Relaxed structures from a DFT study of gaseous Zr(NMe2)(OH); name: (dimethylamido)(hydroxo)zirconium

They can include metastable forms and fragments. An ion may have rearranged or come apart. Learned potentials proposed many of the starting structures.

The neutral form of Zr(NMe2)(OH) (2 C, 7 H, 1 N, 1 O and 1 Zr atoms, singlet), relaxed in ωB97X-D3(BJ):
12
pbc="F F F"
Zr -0.798 0.017 1.744
C -1.21 0.404 -1.038
N -0.118 0.045 -0.144
C 1.129 -0.187 -0.838
H -1.425 -0.392 -1.762
H -2.145 0.574 -0.474
H -1.003 1.332 -1.585
H 1.909 -0.456 -0.123
H 1.457 0.709 -1.381
H 1.036 -1.005 -1.565
O 0.195 -0.399 3.335
H 0.973 -0.643 3.831

The cation of Zr(NMe2)(OH) (2 C, 7 H, 1 N, 1 O and 1 Zr atoms, charge +1, doublet), relaxed in ωB97X-D3(BJ):
12
pbc="F F F"
Zr -1.009 0.072 1.642
C -1.215 0.378 -1.001
N -0.135 0.038 -0.077
C 1.162 -0.198 -0.693
H -1.416 -0.429 -1.711
H -2.174 0.543 -0.454
H -1.018 1.31 -1.538
H 1.89 -0.439 0.08
H 1.496 0.695 -1.23
H 1.102 -1.032 -1.399
O 0.292 -0.354 2.901
H 1.023 -0.583 3.48

The anion of Zr(NMe2)(OH) (2 C, 7 H, 1 N, 1 O and 1 Zr atoms, charge -1, doublet), relaxed in ωB97X-D3(BJ):
12
pbc="F F F"
Zr -0.709 -0.029 1.793
C -1.174 0.381 -1.114
N -0.107 0.047 -0.199
C 1.141 -0.158 -0.876
H -1.356 -0.417 -1.855
H -2.117 0.532 -0.568
H -0.973 1.314 -1.67
H 1.924 -0.407 -0.153
H 1.469 0.741 -1.43
H 1.087 -0.984 -1.61
O 0.009 -0.394 3.607
H 0.806 -0.625 4.076
